Relaxed structures from a DFT study of atomic N adsorbed on Si(100)-(2×1), with one NH2 and one H on each dimer, and every NH2 on the same side of the row

They can include metastable forms and reference structures, such as a clean host or a free molecule. Learned potentials proposed many of the starting structures, and made any amorphous part.

A slab (H28N5Si56, net moment 1 μB), relaxed in r2SCAN+rVV10 with the first 32 atoms held:
89
Lattice="10.8715 0 0 0 10.8715 0 0 0 28" pbc="T T F"
H 0.806 0.806 5.006
H 6.239 0.804 5
H 1.912 1.912 5.006
H 7.35 1.914 5
H 3.524 3.524 5.006
H 8.957 3.522 5
H 4.63 4.63 5.006
H 10.068 4.632 5
H 0.804 6.239 5
H 6.242 6.242 5.006
H 7.348 7.348 5.006
H 1.914 7.35 5
H 3.522 8.957 5
H 8.959 8.959 5.006
H 4.632 10.068 5
H 10.066 10.066 5.006
Si 0 0 5.928
Si 5.436 0 5.928
Si 2.718 2.718 5.928
Si 8.154 2.718 5.928
Si 0 5.436 5.928
Si 5.436 5.436 5.928
Si 2.718 8.154 5.928
Si 8.154 8.154 5.928
Si 4.077 1.359 7.287
Si 9.513 1.359 7.287
Si 1.359 4.077 7.287
Si 6.795 4.077 7.287
Si 4.077 6.795 7.287
Si 9.513 6.795 7.287
Si 1.359 9.513 7.287
Si 6.795 9.513 7.287
Si 2.723 0.016 8.639
Si 5.474 2.66 8.641
Si 8.213 5.398 8.634
Si 2.692 5.461 8.64
Si 5.412 8.177 8.641
Si 10.855 8.15 8.647
Si 8.131 0.013 8.654
Si 10.858 2.741 8.652
Si 4.074 4.04 9.876
Si 6.828 6.784 9.875
Si 1.363 1.391 9.969
Si 1.315 6.799 10.049
Si 9.473 9.507 9.98
Si 4.063 9.551 10.041
Si 6.794 1.314 10.115
Si 9.551 4.077 10.107
Si 5.483 5.38 11.131
Si 10.85 0.025 11.263
Si 2.747 2.764 11.292
Si 8.098 8.118 11.302
Si 2.618 8.248 11.375
Si 8.177 2.696 11.467
Si 0.059 5.437 11.531
Si 5.429 10.798 11.533
Si 4.277 6.948 12.305
Si 4.028 1.424 12.742
Si 6.741 4.127 12.682
Si 9.612 1.327 12.776
Si 1.657 4.19 12.836
Si 9.447 6.85 12.753
Si 1.257 9.618 12.758
Si 6.726 9.254 12.864
Si 2.216 0.539 13.955
Si 0.599 2.338 13.986
Si 5.054 3.146 13.985
Si 7.716 5.82 13.984
N 4.347 6.55 14.012
Si 10.336 8.666 13.96
Si 8.612 10.365 13.988
Si 3.555 5.003 14.336
Si 5.923 7.376 14.326
H 5.601 2.673 15.298
H 8.179 5.282 15.306
H 2.584 0.159 15.357
H 10.726 8.296 15.359
N 8.355 10.868 15.639
N 0.29 2.776 15.651
H 7.827 0.85 15.768
H 10.618 3.62 15.784
N 6.012 8.036 15.926
N 3.046 5.064 15.979
H 5.482 8.882 16.096
H 10.768 2.044 16.23
H 2.473 4.296 16.31
H 2.658 5.943 16.294
H 7.988 10.154 16.258
H 5.861 7.393 16.693

A slab (H28N4Si56), relaxed in r2SCAN+rVV10 with the first 32 atoms held:
88
Lattice="10.8715 0 0 0 10.8715 0 0 0 28" pbc="T T F"
H 0.806 0.806 5.006
H 6.239 0.804 5
H 1.912 1.912 5.006
H 7.35 1.914 5
H 3.524 3.524 5.006
H 8.957 3.522 5
H 4.63 4.63 5.006
H 10.068 4.632 5
H 0.804 6.239 5
H 6.242 6.242 5.006
H 7.348 7.348 5.006
H 1.914 7.35 5
H 3.522 8.957 5
H 8.959 8.959 5.006
H 4.632 10.068 5
H 10.066 10.066 5.006
Si 0 0 5.928
Si 5.436 0 5.928
Si 2.718 2.718 5.928
Si 8.154 2.718 5.928
Si 0 5.436 5.928
Si 5.436 5.436 5.928
Si 2.718 8.154 5.928
Si 8.154 8.154 5.928
Si 4.077 1.359 7.287
Si 9.513 1.359 7.287
Si 1.359 4.077 7.287
Si 6.795 4.077 7.287
Si 4.077 6.795 7.287
Si 9.513 6.795 7.287
Si 1.359 9.513 7.287
Si 6.795 9.513 7.287
Si 8.132 0.024 8.643
Si 5.458 2.699 8.644
Si 10.848 2.741 8.644
Si 8.173 5.415 8.644
Si 2.695 5.459 8.644
Si 0.025 8.132 8.643
Si 5.413 8.177 8.645
Si 2.742 10.846 8.642
Si 1.36 1.356 9.915
Si 4.079 4.082 9.923
Si 6.791 6.793 9.925
Si 9.514 9.513 9.917
Si 6.794 1.361 10.079
Si 9.51 4.079 10.081
Si 1.362 6.797 10.082
Si 4.074 9.509 10.084
Si 2.727 2.708 11.23
Si 8.161 8.15 11.234
Si 0.008 10.865 11.236
Si 5.431 5.441 11.253
Si 8.154 2.716 11.48
Si 0.003 5.436 11.475
Si 2.727 8.142 11.49
Si 5.443 10.866 11.474
Si 9.596 1.288 12.718
Si 4.008 1.42 12.722
Si 1.433 3.994 12.706
Si 6.724 4.149 12.731
Si 9.446 6.867 12.727
Si 6.884 9.446 12.717
Si 1.293 9.58 12.725
Si 4.154 6.722 12.763
Si 2.202 0.515 13.928
Si 4.926 3.219 13.937
Si 7.654 5.941 13.942
Si 10.362 8.667 13.94
Si 0.487 2.239 13.959
Si 3.2 4.908 13.966
Si 5.972 7.669 13.968
Si 8.666 10.391 13.965
H 2.585 0.137 15.328
H 5.298 2.846 15.341
H 8.019 5.576 15.347
H 10.739 8.287 15.34
N 10.842 2.781 15.521
N 8.344 0.042 15.598
N 2.651 5.148 15.611
N 5.738 8.185 15.623
H 7.84 0.917 15.683
H 1.891 5.805 15.736
H 5.082 8.94 15.778
H 10.366 2.108 16.108
H 0.644 3.315 16.055
H 7.899 10.224 16.194
H 3.354 5.319 16.317
H 5.589 7.467 16.318
